Relaxed surfaces of ErTaOs2 (P4/mmm)

Miller indices refer to the conventional cell with roughly a = 3.2 Å, c = 6.7 Å. A slab's termination, or an adsorbate's site, needn't be the most stable one. Unless it was free, the lattice is the bulk crystal's, which may come from another functional.

A (001) slab (4 Er, 8 Os and 4 Ta atoms), relaxed in RPBE:
16
Lattice="4.5962 0 0 0 4.5962 0 0 0 28.9456" pbc="T T F"
Er 0 0 7.836
Os 2.298 0 9.57
Os 0 2.298 9.57
Ta 2.298 2.298 10.974
Ta 0 0 11.084
Os 2.298 0 12.591
Os 0 2.298 12.591
Er 2.298 2.298 14.436
Er 0 0 14.51
Os 2.298 0 16.355
Os 0 2.298 16.355
Ta 2.298 2.298 17.862
Ta 0 0 17.971
Os 2.298 0 19.376
Os 0 2.298 19.376
Er 2.298 2.298 21.11

A (001) slab with N added as an adsorbate (8 Er, 1 N, 16 Os and 8 Ta atoms), relaxed in RPBE with the first 26 atoms held:
33
Lattice="4.5962 4.5962 0 -4.5962 4.5962 0 0 0 28.9456" pbc="T T F"
Er 0 0 6.586
Er 0 4.596 6.586
Os 0 2.298 8.32
Os -2.298 4.596 8.32
Os 2.298 4.596 8.32
Os 0 6.894 8.32
Ta -2.298 2.298 9.724
Ta 2.298 2.298 9.724
Ta 0 0 9.834
Ta 0 4.596 9.834
Os 0 2.298 11.341
Os -2.298 4.596 11.341
Os 2.298 4.596 11.341
Os 0 6.894 11.341
Er -2.298 2.298 13.186
Er 2.298 2.298 13.186
Er 0 0 13.26
Er 0 4.596 13.26
Os 0 2.298 15.105
Os -2.298 4.596 15.105
Os 2.298 4.596 15.105
Os 0 6.894 15.105
Ta -2.298 2.298 16.612
Ta 2.298 2.298 16.612
Ta 0 0 16.721
Ta 0 4.596 16.721
Os 0.001 2.298 18.115
Os -2.298 4.596 18.107
Os 2.299 4.596 18.107
Os 0 6.894 18.105
Er -2.214 2.298 19.97
Er 2.215 2.298 19.97
N 0.001 2.298 20.071
